Relaxed structures: amorphous C at 3.324 g/cm³

A learned potential made each cell by melting and quenching, and DFT then relaxed it at 0 K.

A cell of the glass, at a fixed density (C100), relaxed in r2SCAN+rVV10:
100
Lattice="8.4344 0 0 0 8.4344 0 0 0 8.4344" pbc="T T T"
C 2.321 3.795 0.148
C 6.207 0.778 0.335
C 4.692 4.383 0.26
C 7.071 6.085 0.28
C 2.925 6.318 0.397
C 0.574 6.822 0.434
C 6.739 2.102 0.502
C 8.387 4.491 0.542
C 3.317 7.741 0.679
C 5.993 6.905 0.893
C 6.955 8.088 0.852
C 2.087 0.145 0.999
C 8.159 2.089 0.971
C 8.178 5.799 1.186
C 3.46 2.403 1.333
C 2.438 3.585 1.511
C 0.998 7.654 1.546
C 8.326 3.436 1.574
C 4.621 4.335 1.808
C 2.584 1.178 1.928
C 6.149 2.513 1.891
C 2.879 6.109 1.896
C 3.898 7.347 2.032
C 8.077 8.23 2.008
C 4.696 2.852 2.148
C 1.193 3.353 2.246
C 3.204 4.663 2.201
C 5.302 6.741 2.204
C 8.237 1.242 2.273
C 7.122 3.571 2.605
C 1.682 6.744 2.578
C 1.327 1.898 2.656
C 5.356 5.28 2.673
C 7.914 5.915 2.66
C 3.328 0.167 2.865
C 6.81 1.504 2.968
C 6.824 4.968 3.068
C 7.577 7.329 3.149
C 0.785 5.701 3.362
C 6.065 7.383 3.384
C 5.776 0.376 3.542
C 1.271 4.266 3.451
C 2.242 7.78 3.539
C 4.39 0.921 3.578
C 4.425 2.425 3.601
C 2.776 4.361 3.603
C 6.961 2.68 3.853
C 1.822 2.18 4.009
C 4.778 5.273 4.095
C 3.135 2.915 4.225
C 1.145 8.414 4.288
C 3.353 5.469 4.381
C 5.608 2.799 4.52
C 0.943 3.326 4.616
C 5.682 6.355 4.571
C 2.923 6.989 4.593
C 8.409 7.596 4.564
C 6.684 5.216 4.663
C 0.57 6.177 4.811
C 4.879 0.501 4.88
C 1.506 1.118 4.888
C 7.91 2.629 4.994
C 5.519 4.223 5.019
C 7.918 5.379 5.428
C 4.003 7.773 5.479
C 5.67 1.554 5.572
C 1.895 6.45 5.58
C 7.269 1.221 5.678
C 7.7 8.249 5.687
C 2.778 5.219 5.761
C 4.975 6.695 5.848
C 2.875 2.782 5.889
C 1.911 3.941 5.853
C 1.7 1.632 6.203
C 4.952 4.246 6.437
C 7.599 2.388 6.507
C 8.062 4.812 6.633
C 4.089 5.466 6.579
C 4.073 2.951 6.833
C 1.965 7.189 6.847
C 7.161 7.494 6.799
C 3.264 8.034 6.809
C 0.871 4.028 6.881
C 5.901 7.038 6.881
C 2.07 0.463 7.02
C 5.199 1.92 6.982
C 0.559 2.469 7.026
C 6.391 2.702 7.563
C 5.902 4.095 7.693
C 7.198 4.821 7.88
C 5.113 0.794 7.973
C 4.194 8.091 7.982
C 1.279 4.631 8.115
C 4.154 5.718 8.108
C 1.662 6.234 8.064
C 5.126 6.895 8.121
C 7.744 7.321 8.156
C 1.593 0.82 8.292
C 0.725 1.857 8.344
C 3.631 3.261 8.26

A cell of the glass, at a fixed density (C100), relaxed in r2SCAN+rVV10:
100
Lattice="8.4344 0 0 0 8.4344 0 0 0 8.4344" pbc="T T T"
C 4.191 3.751 0.019
C 2.646 1.725 0.241
C 0.239 6.314 0.193
C 3.898 7.489 0.237
C 2.387 7.717 0.157
C 0.392 3.831 0.336
C 2.317 5.28 0.264
C 6.472 1.369 0.385
C 5.849 3.661 0.446
C 3.841 5.108 0.436
C 0.246 0.273 0.473
C 4.104 1.268 0.454
C 8.026 4.979 0.468
C 1.746 3.983 0.634
C 6.526 5.056 0.604
C 6.454 7.457 0.625
C 1.605 6.483 0.791
C 1.796 0.52 0.873
C 2.863 3.049 0.9
C 7.939 7.421 0.876
C 7.878 1.4 0.981
C 5.366 1.639 1.303
C 4.287 7.641 1.685
C 4.311 0.71 1.782
C 5.806 2.928 1.859
C 5.661 7.195 1.878
C 5.979 5.675 2.006
C 4.608 4.945 2.224
C 1.173 6.718 2.265
C 8.108 7.182 2.317
C 1.988 0.629 2.43
C 3.327 2.831 2.424
C 7.867 1.353 2.558
C 3.361 1.335 2.696
C 4.7 3.516 2.656
C 3.458 5.535 2.766
C 3.437 6.98 2.768
C 7.127 2.707 2.904
C 7.246 5.961 2.944
C 8.314 3.631 3.004
C 2.078 7.631 2.966
C 1.041 2.897 3.104
C 7.424 8.431 3.123
C 0.852 1.444 3.152
C 8.299 4.983 3.209
C 6.016 7.872 3.188
C 1.156 5.683 3.394
C 2.351 3.343 3.51
C 2.446 4.831 3.59
C 6.606 6.757 4.04
C 3.815 1.054 4.1
C 5.092 3.357 4.117
C 4.077 6.969 4.19
C 4.761 8.317 4.215
C 6.545 2.816 4.322
C 1.56 7.043 4.308
C 7.558 7.941 4.611
C 1.004 1.04 4.708
C 5.406 6.143 4.693
C 4.265 2.371 4.831
C 2.495 1.164 5.008
C 2.807 2.642 4.97
C 5.286 4.634 5.03
C 2.792 6.565 5.048
C 2.809 5.057 5.072
C 0.591 7.969 5.077
C 7.044 1.843 5.481
C 6.534 3.908 5.512
C 6.735 0.351 5.631
C 5.259 8.356 5.617
C 0.165 2.166 5.707
C 0.452 3.747 5.765
C 7.77 4.561 5.872
C 4.143 4.747 5.985
C 5.371 6.838 6.022
C 1.755 4.345 6.149
C 4.775 2.285 6.302
C 2.818 0.752 6.44
C 2.567 3.132 6.449
C 6.244 2.671 6.48
C 7.769 5.796 6.457
C 2.845 6.641 6.509
C 4.361 0.785 6.596
C 0.843 7.754 6.622
C 4.225 6.126 6.726
C 3.952 3.486 6.902
C 6.637 6.665 6.859
C 2.267 7.892 7.026
C 7.052 8.257 7.014
C 1.86 5.558 7.094
C 0.529 6.335 7.13
C 0.506 1.753 7.151
C 2.103 1.891 7.238
C 0.051 0.294 7.408
C 4.623 0.254 7.97
C 6.653 2.678 7.984
C 6.118 0.144 8.15
C 4.515 6.204 8.177
C 6.052 6.259 8.237
C 8.19 2.571 8.354

A cell of the glass, at a fixed density (C100), relaxed in r2SCAN+rVV10:
100
Lattice="8.4344 0 0 0 8.4344 0 0 0 8.4344" pbc="T T T"
C 5.221 3.623 0.068
C 6.833 4.296 0.071
C 0.959 7.179 0.207
C 0.718 0.242 0.426
C 4.919 7.391 0.646
C 1.258 2.914 0.69
C 7.683 0.344 0.76
C 1.521 4.419 0.752
C 6.309 6.541 0.832
C 4.313 1.376 0.937
C 8.174 2.756 0.906
C 5.402 0.311 1.09
C 4.719 2.761 1.058
C 3.522 6.688 1.134
C 3.88 5.245 1.241
C 7.592 4.098 1.391
C 0.352 6.579 1.426
C 2.674 4.501 1.545
C 7.417 7.311 1.534
C 0.354 5.011 1.55
C 7.884 1.492 1.688
C 1.892 2.015 1.878
C 0.876 0.925 1.953
C 3.295 1.33 2.096
C 4.725 3.244 2.389
C 2.902 7.128 2.419
C 5.885 0.321 2.542
C 4.627 4.757 2.51
C 1.261 7.006 2.55
C 6.79 1.551 2.735
C 6.006 5.316 2.701
C 6.938 4.071 2.752
C 3.259 0.096 2.927
C 2.324 4.292 2.875
C 6.924 7.621 2.928
C 6.069 2.874 3.023
C 0.734 4.747 3.021
C 2.229 2.836 3.148
C 0.933 8.349 3.143
C 3.696 2.48 3.152
C 4.68 0.035 3.476
C 0.897 6.015 3.5
C 3.48 4.95 3.613
C 3.409 6.43 3.687
C 6.175 6.441 3.693
C 8.065 3.971 3.834
C 8.01 8.214 3.876
C 7.446 1.214 4.027
C 4.815 7.048 4.035
C 2.194 0.071 4.078
C 0.018 2.385 4.489
C 1.586 2.492 4.495
C 5.725 2.742 4.505
C 4.196 2.755 4.577
C 1.121 6.287 4.846
C 2.457 7.066 4.753
C 4.788 0.591 4.921
C 3.549 4.21 4.934
C 6.177 1.376 4.984
C 2.161 1.18 5.091
C 7.472 4.648 5.095
C 7.013 6.1 5.083
C 8.175 7.16 5.111
C 6.277 3.824 5.319
C 3.757 1.6 5.449
C 2.205 3.718 5.448
C 4.695 7.599 5.451
C 1.287 4.996 5.66
C 3.362 6.892 5.925
C 8.276 1.919 5.973
C 3.755 5.281 6.144
C 0.081 4.394 6.242
C 0.796 0.73 6.28
C 6.889 1.369 6.266
C 5.581 3.956 6.422
C 8.233 7.806 6.459
C 5.612 7.546 6.632
C 6.167 6.183 6.679
C 3.931 2.105 6.893
C 0.16 3.031 6.928
C 2.691 3.146 6.925
C 5.073 5.238 6.871
C 6.835 8.428 6.862
C 0.835 5.433 7.015
C 5.215 2.824 7.254
C 3.095 7.414 7.309
C 3.116 4.533 7.385
C 6.458 2.004 7.533
C 0.094 6.661 7.482
C 2.661 0.34 7.617
C 1.381 0.997 7.639
C 1.471 2.545 7.676
C 4.542 7.853 7.693
C 3.891 0.935 7.887
C 7.511 3.002 7.98
C 1.929 5.183 7.983
C 6.975 5.89 7.981
C 6.55 0.635 8.327
C 4.36 4.781 8.268
C 2.386 6.624 8.398

A cell of the glass, at a fixed density (C100), relaxed in r2SCAN+rVV10:
100
Lattice="8.4344 0 0 0 8.4344 0 0 0 8.4344" pbc="T T T"
C 4.44 2.169 0.008
C 5.962 2.464 0.003
C 2.451 3.584 0.042
C 4.615 7.34 0.01
C 1.029 5.718 0.307
C 1.856 1.023 0.43
C 6.613 1.176 0.363
C 7.411 4.548 0.513
C 2.496 6.159 0.491
C 3.16 7.48 0.484
C 0.445 0.307 0.587
C 8.016 1.527 0.658
C 6.745 6.692 1.028
C 6.25 3.665 1.091
C 4.805 4.234 1.2
C 5.576 7.461 1.267
C 0.068 5.297 1.4
C 4.043 1.911 1.464
C 2.778 1.096 1.621
C 2.57 3.854 1.575
C 6.135 0.502 1.689
C 2.788 5.368 1.834
C 2.947 8.072 1.843
C 0.182 8.032 1.935
C 3.876 3.286 1.951
C 7.839 6.637 1.988
C 7.947 1.906 2.23
C 4.291 5.453 2.204
C 1.363 3.405 2.263
C 5.099 1.362 2.416
C 4.938 6.841 2.487
C 7.484 0.566 2.588
C 6.908 3.045 2.564
C 0.551 4.565 2.553
C 1.572 8.088 2.59
C 0.925 2.198 2.696
C 1.968 1.156 2.897
C 3.889 7.717 3.002
C 1.67 5.577 3.102
C 7.741 4.074 3.212
C 5.594 2.561 3.342
C 4.264 3.387 3.372
C 4.435 0.587 3.487
C 7.328 6.554 3.501
C 4.399 4.833 3.641
C 1.718 7.073 3.606
C 5.819 6.734 3.752
C 7.116 5.063 3.894
C 3.075 1.287 4.012
C 7.287 0.526 4.087
C 5.651 5.329 4.142
C 3.19 6.993 4.176
C 3.305 2.797 4.39
C 5.65 0.567 4.49
C 2.034 5.089 4.505
C 7.858 7.587 4.479
C 3.444 5.535 4.635
C 2.065 3.675 4.83
C 0.861 7.407 4.756
C 5.558 2.03 4.998
C 5.701 7.667 5.117
C 7.846 1.575 5.196
C 2.818 0.553 5.325
C 6.429 4.959 5.275
C 1.197 6.147 5.531
C 3.328 7.591 5.545
C 1.393 0.17 5.589
C 4.163 2.621 5.638
C 7.05 7.385 5.718
C 0.645 1.354 5.799
C 6.784 2.253 5.783
C 1.402 3.414 5.952
C 7.095 5.966 6.071
C 4.696 7.492 6.171
C 3.219 1.615 6.313
C 3.832 5.262 6.448
C 0.096 5.656 6.444
C 2.22 6.779 6.45
C 1.706 2.174 6.62
C 4.418 3.891 6.635
C 5.909 4.219 6.581
C 0.545 4.279 6.836
C 7.397 8.2 6.943
C 1.591 7.995 6.995
C 6.678 3.053 7.083
C 4.834 6.297 7.084
C 6.167 5.648 7.194
C 4.936 0.01 7.349
C 2.666 5.644 7.328
C 3.845 1.028 7.521
C 6.378 0.33 7.596
C 7.96 3.592 7.719
C 0.239 7.883 7.71
C 1.637 4.674 7.808
C 0.05 6.383 7.829
C 2.621 0.143 7.998
C 1.611 2.324 8.139
C 3.961 3.549 8.107
C 7.041 5.886 8.345
C 0.206 2.558 8.375

A cell of the glass, at a fixed density (C100), relaxed in r2SCAN+rVV10:
100
Lattice="8.4344 0 0 0 8.4344 0 0 0 8.4344" pbc="T T T"
C 6.873 1.72 0.402
C 4.511 3.447 0.411
C 8.131 4.824 0.393
C 8.054 6.44 0.362
C 4.285 1.146 0.543
C 1.2 4.313 0.539
C 5.576 7.517 0.494
C 0.53 0.109 0.595
C 1.796 1.165 0.68
C 3.055 0.251 0.822
C 4.676 4.848 0.797
C 5.636 0.609 0.854
C 2.025 5.588 0.891
C 4.106 2.491 1.229
C 3.407 5.322 1.509
C 7.432 4.95 1.761
C 8.15 6.284 1.835
C 5.845 5.313 1.916
C 5.386 6.831 1.892
C 7.13 1.83 1.974
C 1.492 2.003 1.988
C 1.55 3.557 1.964
C 1.24 6.19 2.171
C 3.064 8.006 2.174
C 0.33 8.374 2.163
C 6.018 0.771 2.327
C 3.858 6.674 2.274
C 0.081 1.363 2.504
C 2.991 4.203 2.482
C 3.641 2.893 2.625
C 1.599 7.653 2.627
C 7.694 7.335 2.762
C 6.221 7.751 2.854
C 7.83 4.141 3.015
C 3.611 0.645 3.141
C 4.919 1.299 3.137
C 2.578 1.799 3.073
C 7.077 2.847 3.188
C 0.829 4.029 3.289
C 5.782 4.983 3.49
C 1.398 5.395 3.492
C 4.645 2.658 3.732
C 7.878 1.716 3.792
C 2.804 5.009 3.787
C 3.64 6.3 3.756
C 5.848 3.417 3.89
C 7.221 5.108 3.975
C 7.841 6.504 4.097
C 1.565 7.657 4.171
C 4.969 6.061 4.275
C 5.786 7.449 4.343
C 1.962 1.82 4.513
C 0.81 6.337 4.526
C 2.959 7.427 4.633
C 3.755 0.341 4.665
C 1.42 3.271 4.722
C 1.149 0.532 4.907
C 8.201 1.046 5.008
C 2.744 4.028 5.006
C 3.891 2.927 5.1
C 6.952 7.029 5.165
C 3.173 1.633 5.364
C 6.187 3.423 5.44
C 7.072 4.673 5.41
C 5.033 8.33 5.394
C 4.933 5.887 5.726
C 6.366 5.836 5.999
C 0.79 6.03 6.049
C 7.615 8.013 6.006
C 8.231 2.062 6.138
C 0.629 3.4 6.083
C 3.029 7.145 6.066
C 4.848 3.527 6.186
C 6.755 2.252 6.348
C 8.241 4.622 6.312
C 4.485 7.169 6.325
C 1.255 0.131 6.424
C 2.779 4.601 6.49
C 5.756 0.848 6.567
C 4.286 4.842 6.603
C 0.392 7.386 6.632
C 2.162 5.958 6.681
C 3.107 1.316 6.841
C 2.627 8.327 6.897
C 0.561 1.32 7.162
C 6.933 8.369 7.235
C 1.724 3.521 7.423
C 4.505 1.478 7.47
C 6.343 5.67 7.481
C 5.017 2.894 7.568
C 1.877 1.972 7.708
C 6.545 2.856 7.729
C 7.325 4.42 7.669
C 4.86 5.531 7.895
C 4.471 7.053 7.895
C 7.93 0.819 8.164
C 2.002 6.544 8.184
C 6.763 6.988 8.167
C 0.664 7.239 8.176
C 3.032 7.634 8.191

A cell of the glass, at a fixed density (C100), relaxed in r2SCAN+rVV10:
100
Lattice="8.4344 0 0 0 8.4344 0 0 0 8.4344" pbc="T T T"
C 3.369 4.187 0.033
C 7.803 7.007 0.04
C 3.341 7.812 0.066
C 6.943 3.293 0.238
C 1.719 1.16 0.514
C 1.508 5.91 0.521
C 4.571 1.98 0.617
C 0.967 7.301 0.632
C 0.304 1.578 0.696
C 3.03 5.546 0.683
C 4.573 3.504 0.788
C 7.16 5.996 0.919
C 6.488 0.284 1.017
C 5.97 1.659 1.067
C 5.749 6.271 1.182
C 1.377 3.677 1.285
C 4.001 8.131 1.409
C 7.467 3.581 1.606
C 0.964 5.075 1.631
C 5.5 7.738 1.614
C 3.83 1.209 1.723
C 0.288 2.757 1.691
C 2.41 1.341 1.762
C 7.877 5.09 1.799
C 1.072 7.629 2.016
C 7.56 0.359 2.075
C 3.584 5.758 2.129
C 5.008 3.889 2.249
C 4.985 5.371 2.299
C 3.455 7.26 2.46
C 5.925 1.873 2.654
C 6.402 3.329 2.655
C 8.42 7.867 2.691
C 1.784 1.484 2.94
C 2.081 7.221 2.941
C 4.427 1.73 3.032
C 0.629 2.252 3.062
C 1.543 5.746 3.059
C 5.772 7.842 3.116
C 6.663 0.74 3.265
C 2.826 5.138 3.297
C 7.502 5.488 3.259
C 4.213 3.187 3.421
C 4.278 7.742 3.619
C 2.927 3.833 3.746
C 5.242 5.7 3.844
C 6.426 6.571 3.767
C 6.912 4.158 3.854
C 0.363 5.86 3.96
C 3.895 0.749 4.081
C 0.33 7.48 4.107
C 2.266 0.985 4.205
C 1.758 7.926 4.33
C 0.363 2.524 4.386
C 4.146 6.491 4.399
C 7.231 0.765 4.665
C 5.749 4.589 4.712
C 4.937 3.389 4.833
C 7.904 3.624 4.861
C 7.884 7.954 5.104
C 1.603 2.096 5.23
C 2.422 3.483 5.164
C 0.207 4.965 5.172
C 6.811 6.921 5.221
C 4.256 0.78 5.473
C 6.701 1.243 5.799
C 1.499 4.577 5.849
C 4.271 6.79 5.808
C 2.162 7.602 5.83
C 5.884 2.44 5.877
C 3.823 3.402 5.91
C 7.506 5.792 6.02
C 5.638 7.388 6.018
C 3.59 8.066 6.137
C 7.05 3.452 6.199
C 6.388 4.799 6.178
C 4.426 2.061 6.39
C 2.083 5.978 6.382
C 8.416 8.019 6.504
C 1.392 1.557 6.72
C 1.366 0.012 6.779
C 3.489 5.872 6.773
C 3.995 4.496 7.026
C 7.482 0.681 7.075
C 8.258 6.535 7.13
C 0.984 4.158 7.305
C 7.939 3.233 7.439
C 5.435 4.894 7.376
C 4.115 0.049 7.516
C 1.065 5.675 7.534
C 5.57 7.661 7.481
C 8.416 1.799 7.579
C 3.954 1.562 7.717
C 2.35 2.006 7.849
C 6.83 8.211 8.131
C 5.18 6.298 8.189
C 3.703 6.424 8.187
C 2.051 3.466 8.324
C 1.835 8.218 8.297
C 5.769 3.969 8.427
